Relaxed structures: Ca2HfIr3

One point defect at a time was put into Ca2HfIr3: Ca vacancy; Hf vacancy; Hf-on-Ir antisite. The perfect cell has 36 atoms. Its lattice was held, and the atoms relaxed.

Ca2HfIr3 (P63/mmc), relaxed in PBEsol:
{"group": "P6_3/mmc", "cell": {"a": 5.642, "c": 8.182}, "sites": [["Ca", "4f", "1/3", "2/3", 0.5703], ["Hf", "2a", 0, 0, 0], ["Ir", "6h", 0.1756, 0.3511, 0.25]]}

A neutral Ca vacancy in Ca2HfIr3 (P63/mmc), 36-atom cell, relaxed in r2SCAN:
{"group": "R32", "cell": {"a": 9.888, "c": 24.476}, "sites": [["Ca", "3a", 0, 0, 0], ["Ca", "6c", 0, 0, 0.2726], ["Ca", "6c", 0, 0, 0.3957], ["Ca", "18f", 0.0006, 0.3284, 0.8941], ["Hf", "18f", 0.0013, 0.6733, 0.9164], ["Ir", "9d", 0, 0.4919, 0], ["Ir", "9e", 0, 0.8403, 0.5], ["Ir", "18f", 0.0036, 0.8471, 0.1675], ["Ir", "18f", 0.0223, 0.5021, 0.3332]]}

A neutral Ca vacancy in Ca2HfIr3 (P63/mmc), 36-atom cell, relaxed in PBEsol:
{"group": "R32", "cell": {"a": 9.772, "c": 24.545}, "sites": [["Ca", "3a", 0, 0, 0], ["Ca", "6c", 0, 0, 0.2727], ["Ca", "6c", 0, 0, 0.3954], ["Ca", "18f", 0.0008, 0.3299, 0.8939], ["Hf", "18f", 0.001, 0.6747, 0.9165], ["Ir", "9d", 0, 0.4936, 0], ["Ir", "9e", 0, 0.84, 0.5], ["Ir", "18f", 0.0036, 0.8461, 0.1678], ["Ir", "18f", 0.0215, 0.5015, 0.3332]]}

A neutral Hf vacancy in Ca2HfIr3 (P63/mmc), 36-atom cell, relaxed in r2SCAN:
{"group": "R-3", "cell": {"a": 9.888, "c": 24.476}, "sites": [["Ca", "18f", 0.0007, 0.3194, 0.9772], ["Ca", "18f", 0.0007, 0.3306, 0.856], ["Hf", "3b", 0, 0, 0.5], ["Hf", "6c", 0, 0, 0.1761], ["Hf", "6c", 0, 0, 0.3344], ["Ir", "18f", 0.0004, 0.8404, 0.9135], ["Ir", "18f", 0.0009, 0.8153, 0.2528], ["Ir", "18f", 0.0012, 0.1793, 0.4169]]}

A neutral Hf vacancy in Ca2HfIr3 (P63/mmc), 36-atom cell, relaxed in PBEsol:
{"group": "R-3", "cell": {"a": 9.772, "c": 24.545}, "sites": [["Ca", "18f", 0.0009, 0.3315, 0.8564], ["Ca", "18f", 0.0009, 0.3204, 0.9772], ["Hf", "3b", 0, 0, 0.5], ["Hf", "6c", 0, 0, 0.1744], ["Hf", "6c", 0, 0, 0.3345], ["Ir", "18f", 0.0002, 0.8216, 0.583], ["Ir", "18f", 0.0004, 0.8177, 0.2525], ["Ir", "18f", 0.0005, 0.1617, 0.0858]]}

A neutral Hf-on-Ir antisite in Ca2HfIr3 (P63/mmc), 36-atom cell, relaxed in r2SCAN:
{"group": "C2", "cell": {"a": 17.127, "b": 9.888, "c": 9.958, "beta": 124.98}, "sites": [["Ca", "4c", 0.0593, 0.2501, 0.6795], ["Ca", "4c", 0.0604, 0.4164, 0.1789], ["Ca", "4c", 0.1081, 0.7499, 0.3131], ["Ca", "4c", 0.1109, 0.9217, 0.834], ["Ca", "4c", 0.2278, 0.9167, 0.1861], ["Ca", "4c", 0.2325, 0.7491, 0.6848], ["Hf", "2b", 0, 0.7567, 0.5], ["Hf", "4c", 0.0833, 0.0826, 0.2501], ["Hf", "4c", 0.0913, 0.5714, 0.7735], ["Hf", "4c", 0.2491, 0.0829, 0.7482], ["Ir", "2a", 0, 0.9074, 0], ["Ir", "4c", 0.0785, 0.9879, 0.4984], ["Ir", "4c", 0.0804, 0.6721, 0.0052], ["Ir", "4c", 0.0866, 0.1687, 0.9999], ["Ir", "4c", 0.0866, 0.5159, 0.4992], ["Ir", "4c", 0.1689, 0.2621, 0.4983], ["Ir", "4c", 0.1689, 0.4018, 0.0059], ["Ir", "4c", 0.2431, 0.1729, 0.9946], ["Ir", "4c", 0.2442, 0.4959, 0.5006]]}

A neutral Hf-on-Ir antisite in Ca2HfIr3 (P63/mmc), 36-atom cell, relaxed in PBEsol:
{"group": "C2", "cell": {"a": 16.926, "b": 9.772, "c": 9.938, "beta": 124.59}, "sites": [["Ca", "4c", 0.0593, 0.2498, 0.6792], ["Ca", "4c", 0.0604, 0.4166, 0.1786], ["Ca", "4c", 0.1083, 0.7499, 0.3139], ["Ca", "4c", 0.111, 0.9211, 0.8336], ["Ca", "4c", 0.2274, 0.9167, 0.185], ["Ca", "4c", 0.2322, 0.7493, 0.6842], ["Hf", "2b", 0, 0.7572, 0.5], ["Hf", "4c", 0.0832, 0.0829, 0.2497], ["Hf", "4c", 0.0903, 0.5709, 0.7705], ["Hf", "4c", 0.2494, 0.0833, 0.7488], ["Ir", "2a", 0, 0.9074, 0], ["Ir", "4c", 0.079, 0.9898, 0.4987], ["Ir", "4c", 0.0804, 0.6719, 0.0042], ["Ir", "4c", 0.0866, 0.1691, 0.0001], ["Ir", "4c", 0.0869, 0.5135, 0.4993], ["Ir", "4c", 0.1684, 0.2615, 0.4985], ["Ir", "4c", 0.1686, 0.403, 0.0056], ["Ir", "4c", 0.2438, 0.172, 0.9959], ["Ir", "4c", 0.2449, 0.4964, 0.5005]]}
